Relaxed structures: AuNiF6

The Ni and Au atoms of AuNiF6 were arranged in different patterns on the sites that they share. All patterns used one cell of 24 atoms with 6 of these sites, and the atoms and the lattice relaxed.

AuNiF6 (R-3), spin-polarized, relaxed in r2SCAN:
{"group": "R-3", "cell": {"a": 4.979, "c": 13.848}, "sites": [["Au", "3b", 0, 0, 0.5], ["F", "18f", 0.0111, 0.6537, 0.7474], ["Ni", "3a", 0, 0, 0]]}

AuNiF6 (R-3), spin-polarized, relaxed in PBEsol:
{"group": "R-3", "cell": {"a": 5.075, "c": 13.779}, "sites": [["Au", "3b", 0, 0, 0.5], ["F", "18f", 0.0148, 0.6388, 0.7462], ["Ni", "3a", 0, 0, 0]]}

AuNiF6 (R-3), spin-polarized, relaxed in r2SCAN+rVV10:
{"group": "R-3", "cell": {"a": 4.892, "c": 13.853}, "sites": [["Au", "3b", 0, 0, 0.5], ["F", "18f", 0.0028, 0.3214, 0.0809], ["Ni", "3a", 0, 0, 0]]}

AuNiF6 (P3), spin-polarized, relaxed in PBEsol:
{"group": "P3", "cell": {"a": 5.084, "c": 13.893}, "sites": [["Au", "1a", 0, 0, 0.8479], ["Au", "1b", "1/3", "2/3", 0.1771], ["Au", "1b", "1/3", "2/3", 0.6548], ["F", "3d", 0.0348, 0.7178, 0.2627], ["F", "3d", 0.0571, 0.3316, 0.7535], ["F", "3d", 0.3431, 0.0521, 0.4159], ["F", "3d", 0.3502, 0.3095, 0.9332], ["F", "3d", 0.3782, 0.0153, 0.091], ["F", "3d", 0.3894, 0.3625, 0.5663], ["Ni", "1a", 0, 0, 0.344], ["Ni", "1c", "2/3", "1/3", 0.0123], ["Ni", "1c", "2/3", "1/3", 0.4887]]}

AuNiF6 (P3), spin-polarized, relaxed in r2SCAN+rVV10:
{"group": "P3", "cell": {"a": 4.892, "c": 13.961}, "sites": [["Au", "1a", 0, 0, 0.8458], ["Au", "1b", "1/3", "2/3", 0.1766], ["Au", "1b", "1/3", "2/3", 0.6559], ["F", "3d", 0.008, 0.6864, 0.2596], ["F", "3d", 0.0146, 0.3336, 0.7493], ["F", "3d", 0.3413, 0.0293, 0.417], ["F", "3d", 0.3471, 0.0107, 0.0935], ["F", "3d", 0.3488, 0.3346, 0.9328], ["F", "3d", 0.3592, 0.3363, 0.5705], ["Ni", "1a", 0, 0, 0.3432], ["Ni", "1c", "2/3", "1/3", 0.0123], ["Ni", "1c", "2/3", "1/3", 0.4906]]}

AuNiF6 (P-3), spin-polarized, relaxed in PBEsol:
{"group": "P-3", "cell": {"a": 5.041, "c": 14.093}, "sites": [["Au", "1b", 0, 0, 0.5], ["Au", "2d", "1/3", "2/3", 0.3099], ["F", "6g", 0.016, 0.6379, 0.775], ["F", "6g", 0.0437, 0.7089, 0.4019], ["F", "6g", 0.0441, 0.324, 0.9269], ["Ni", "1a", 0, 0, 0], ["Ni", "2d", "1/3", "2/3", 0.8554]]}
